Relaxed surfaces of Na4HfSe4 (P42/nmc)

Miller indices refer to the conventional cell with roughly a = 8.4 Å, c = 6.7 Å. A slab's termination, or an adsorbate's site, needn't be the most stable one. Unless it was free, the lattice is the bulk crystal's, which may come from another functional.

A (001) slab (4 Hf, 16 Na and 16 Se atoms), relaxed in r2SCAN+rVV10:
36
Lattice="8.3093 0 0 0 8.3093 0 0 0 28.555" pbc="T T F"
Se 2.077 4.204 7.558
Se 2.077 8.26 7.558
Na 0.436 2.077 8.182
Na 3.719 2.077 8.182
Hf 2.077 6.232 8.949
Na 6.232 4.466 10.329
Na 6.232 7.998 10.329
Se 0.145 6.232 10.603
Se 4.009 6.232 10.603
Se 4.297 2.077 11.002
Se 8.167 2.077 11.002
Na 2.077 0.166 11.492
Na 2.077 3.988 11.492
Hf 6.232 2.077 12.572
Na 4.331 6.232 13.456
Na 8.133 6.232 13.456
Se 6.232 0.097 14.078
Se 6.232 4.057 14.078
Se 2.077 4.252 14.477
Se 2.077 8.212 14.477
Na 0.177 2.077 15.099
Na 3.978 2.077 15.099
Hf 2.077 6.232 15.983
Na 6.232 4.321 17.063
Na 6.232 8.143 17.063
Se 0.142 6.232 17.553
Se 4.013 6.232 17.553
Se 4.3 2.077 17.952
Se 8.164 2.077 17.952
Na 2.077 0.311 18.226
Na 2.077 3.843 18.226
Hf 6.232 2.077 19.606
Na 4.591 6.232 20.373
Na 7.873 6.232 20.373
Se 6.232 0.05 20.997
Se 6.232 4.105 20.997

A (101) slab (4 Hf, 16 Na and 16 Se atoms), relaxed in r2SCAN+rVV10 with the first 12 atoms held:
36
Lattice="8.3093 0 0 0 10.8566 0 0 0 25.228" pbc="T T F"
Se 0.114 10.449 11.117
Se 4.041 10.449 11.117
Na 0.2 5.676 11.897
Na 3.955 5.676 11.897
Na 6.232 8.626 11.866
Se 6.232 3.518 12.38
Se 2.077 3.613 12.848
Na 4.355 1.455 13.331
Na 8.109 1.455 13.331
Na 2.077 9.362 13.362
Se 4.269 7.539 14.111
Se 8.195 7.539 14.111
Se 2.077 9.643 7.508
Na 0.018 7.655 8.197
Na 4.137 7.655 8.197
Na 2.077 4.606 8.524
Se 4.279 3.041 8.844
Se 8.185 3.041 8.844
Na 6.232 0.83 9.544
Se 6.232 6.641 9.779
Hf 6.232 4.1 9.918
Hf 2.077 9.427 9.961
Se 2.077 6.909 10.181
Na 2.077 1.94 10.462
Na 6.232 5.191 14.766
Se 6.232 0.222 15.047
Hf 2.077 3.031 15.31
Hf 6.232 8.56 15.267
Se 2.077 0.49 15.449
Na 2.077 6.301 15.684
Se 0.124 4.09 16.384
Se 4.031 4.09 16.384
Na 6.232 2.525 16.704
Na 4.172 10.333 17.031
Na 8.292 10.333 17.031
Se 6.232 8.345 17.72

A (112) slab (8 Hf, 32 Na and 32 Se atoms), relaxed in r2SCAN+rVV10 with the first 28 atoms held:
72
Lattice="11.7512 0 0 0 13.6715 0 0 0 28.0701" pbc="T T F"
Se 10.202 2.485 11.922
Se 7.425 9.321 11.922
Hf 8.813 4.464 12.534
Na 1.327 6.327 12.516
Hf 8.813 11.3 12.534
Na 4.548 13.163 12.516
Na 1.327 2.601 12.551
Na 4.548 9.436 12.551
Se 10.202 6.443 13.145
Se 7.425 13.278 13.145
Se 4.326 6.657 13.506
Se 1.549 13.493 13.506
Na 10.424 0.319 13.908
Na 7.203 7.154 13.908
Na 4.548 3.559 14.162
Na 1.327 10.394 14.162
Se 7.425 4.056 14.564
Se 10.202 10.892 14.564
Se 1.549 4.27 14.925
Se 4.326 11.106 14.925
Na 7.203 1.277 15.519
Hf 2.938 6.249 15.537
Na 10.424 8.112 15.519
Hf 2.938 13.085 15.537
Na 10.424 4.386 15.554
Na 7.203 11.222 15.554
Se 4.326 1.392 16.148
Se 1.549 8.228 16.148
Se 4.504 2.542 7.681
Na 2.697 6.771 7.676
Se 1.372 9.377 7.681
Na 3.179 13.606 7.676
Se 0.968 1.193 9.151
Se 4.907 8.029 9.151
Hf 2.908 2.768 9.502
Hf 2.967 9.604 9.502
Na 11.189 3.775 9.564
Na 6.438 10.611 9.564
Na 10.146 0.523 9.912
Se 1.893 5.082 9.863
Na 7.48 7.359 9.912
Se 3.983 11.918 9.863
Se 7.492 4.712 10.438
Se 10.135 11.548 10.438
Na 4.663 5.486 10.835
Na 1.212 12.322 10.835
Na 6.803 1.973 11.179
Na 10.824 8.808 11.179
Se 4.087 2.333 11.693
Se 1.789 9.169 11.693
Se 9.962 1.544 16.377
Se 7.664 8.38 16.377
Na 0.927 1.905 16.891
Na 4.949 8.74 16.891
Na 7.088 5.227 17.235
Na 10.539 12.063 17.235
Se 4.26 6.001 17.632
Se 1.616 12.836 17.632
Na 4.271 3.354 18.158
Se 9.858 5.631 18.207
Na 1.605 10.19 18.158
Se 7.768 12.467 18.207
Na 5.313 0.102 18.506
Na 0.563 6.938 18.506
Hf 8.784 1.109 18.569
Hf 8.843 7.945 18.569
Se 6.844 2.684 18.919
Se 10.783 9.52 18.919
Se 10.379 1.336 20.389
Na 9.054 3.942 20.394
Se 7.247 8.171 20.389
Na 8.572 10.778 20.394

A (102) slab (8 Hf, 32 Na and 32 Se atoms), relaxed in r2SCAN+rVV10 with the first 20 atoms held:
72
Lattice="8.3093 0 0 0 18.0278 0 0 0 27.7645" pbc="T T F"
Se 6.232 3.876 12.123
Se 2.077 4.248 12.421
Hf 2.077 6.654 13.077
Na 2.077 13.205 13.096
Na 6.232 8.748 13.213
Se 4.269 11.242 13.27
Se 8.195 11.242 13.27
Se 6.232 0.256 13.645
Na 0.2 2.461 13.823
Na 3.955 2.461 13.823
Na 4.355 16.031 13.941
Na 8.109 16.031 13.941
Se 2.077 0.209 14.12
Se 0.114 7.25 14.494
Se 4.041 7.25 14.494
Na 2.077 9.744 14.551
Na 6.232 5.287 14.669
Hf 6.232 11.838 14.687
Se 6.232 14.244 15.343
Se 2.077 14.616 15.642
Se 2.077 14.273 7.235
Na 0.17 11.924 7.52
Na 3.984 11.924 7.52
Se 6.232 9.921 7.626
Se 4.331 5.835 7.913
Se 8.133 5.835 7.913
Na 2.077 7.411 8.091
Hf 6.232 7.423 8.302
Na 6.232 3.555 8.459
Se 2.077 11.445 9.723
Hf 2.077 13.973 9.681
Na 2.077 2.825 9.822
Na 6.232 16.578 9.769
Se 4.279 1.039 9.964
Se 8.185 1.039 9.964
Na 4.163 9.783 10.692
Na 8.301 9.783 10.692
Na 4.293 5.651 10.826
Na 8.171 5.651 10.826
Se 6.232 7.755 10.77
Se 2.077 7.839 10.923
Se 0.114 14.91 10.988
Se 4.041 14.91 10.988
Na 2.077 17.398 11.156
Hf 6.232 1.486 11.44
Na 6.232 13.186 11.678
Na 2.077 5.306 16.087
Hf 2.077 17.006 16.324
Na 6.232 1.094 16.608
Se 4.268 3.582 16.777
Se 8.196 3.582 16.777
Se 6.232 10.654 16.842
Na 0.139 12.841 16.939
Na 4.016 12.841 16.939
Se 2.077 10.737 16.994
Na 0.008 8.709 17.073
Na 4.146 8.709 17.073
Se 0.125 17.453 17.801
Se 4.03 17.453 17.801
Na 6.232 15.667 17.942
Na 2.077 1.914 17.996
Se 6.232 7.047 18.041
Hf 6.232 4.52 18.083
Na 2.077 14.937 19.305
Hf 2.077 11.069 19.463
Na 6.232 11.081 19.674
Se 0.176 12.657 19.851
Se 3.978 12.657 19.851
Se 2.077 8.571 20.139
Na 4.325 6.568 20.245
Na 8.139 6.568 20.245
Se 6.232 4.219 20.529

A (212) slab (10 Hf, 40 Na and 40 Se atoms), relaxed in r2SCAN+rVV10 with the first 54 atoms held:
90
Lattice="10.8566 0 0 4.4969 17.4579 0 0 0 31.0997" pbc="T T F"
Se 7.815 9.876 11.919
Na 5.18 0.708 12.26
Hf 12.254 7.43 12.368
Na 13.899 13.771 12.353
Se 3.889 7.403 12.451
Se 11.74 16.087 12.591
Na 8.865 7.28 12.835
Na 2.231 2.885 12.928
Se 11.264 5.201 12.887
Se 7.815 13.614 13.122
Na 5.992 15.93 13.081
Na 10.214 11.535 13.174
Se 7.339 2.728 13.418
Se 4.333 11.412 13.558
Hf 6.825 11.385 13.641
Na 9.402 0.649 13.749
Na 5.18 5.044 13.656
Se 11.264 8.939 14.09
Se 3.318 0.328 14.465
Na 5.18 8.618 14.806
Na 9.402 4.223 14.899
Hf 12.254 15.34 14.914
Se 14.746 15.313 14.997
Se 7.243 6.539 15.136
Se 11.264 13.11 15.432
Na 8.865 15.19 15.381
Na 13.087 10.795 15.474
Na 12.351 6.382 15.626
Na 5.717 1.987 15.719
Se 3.318 4.066 15.668
Se 7.339 10.638 15.964
Se 10.693 1.864 16.103
Hf 2.329 1.837 16.186
Na 5.18 12.954 16.201
Na 9.402 8.559 16.294
Se 11.264 16.849 16.635
Se 3.318 8.238 17.01
Na 9.402 12.133 17.444
Na 5.18 16.528 17.351
Hf 7.757 5.792 17.459
Se 10.249 5.765 17.542
Se 7.243 14.449 17.681
Na 4.369 5.642 17.926
Na 8.59 1.247 18.019
Se 6.768 3.562 17.977
Se 3.318 11.976 18.213
Na 12.351 14.292 18.171
Na 5.717 9.897 18.264
Se 2.842 1.09 18.509
Se 10.693 9.774 18.649
Na 11.54 3.406 18.746
Hf 13.185 9.747 18.732
Na 9.402 16.469 18.839
Se 6.768 7.301 19.18
Se 1.228 1.261 7.934
Na 4.182 1.534 8.839
Se 7.252 1.696 9.34
Na 10.036 2.796 9.479
Hf 5.729 17.155 9.826
Se 4.306 15.01 9.973
Na 2.654 5.66 10.065
Se 11.914 8.246 10.071
Se 8.099 16.467 10.304
Na 6.721 13.742 10.396
Na 13.242 17.093 10.402
Se 7.966 5.546 10.532
Na 6.26 7.672 10.848
Hf 6.778 3.442 11.05
Se 4.252 3.545 11.061
Na 3.242 9.897 11.271
Na 9.763 14.691 11.432
Se 0.314 1.052 11.709
Se 14.268 16.125 19.391
Na 4.819 2.486 19.668
Na 11.34 7.28 19.829
Se 10.33 13.632 20.039
Hf 7.804 13.735 20.05
Na 8.322 9.505 20.252
Se 6.616 11.631 20.568
Na 1.341 0.084 20.698
Na 7.862 3.435 20.704
Se 6.484 0.71 20.795
Se 2.669 8.931 21.029
Na 11.929 11.517 21.035
Se 10.276 2.167 21.126
Hf 8.853 0.021 21.274
Na 4.546 14.381 21.621
Se 7.331 15.48 21.76
Na 10.4 15.643 22.26
Se 13.354 15.916 23.166
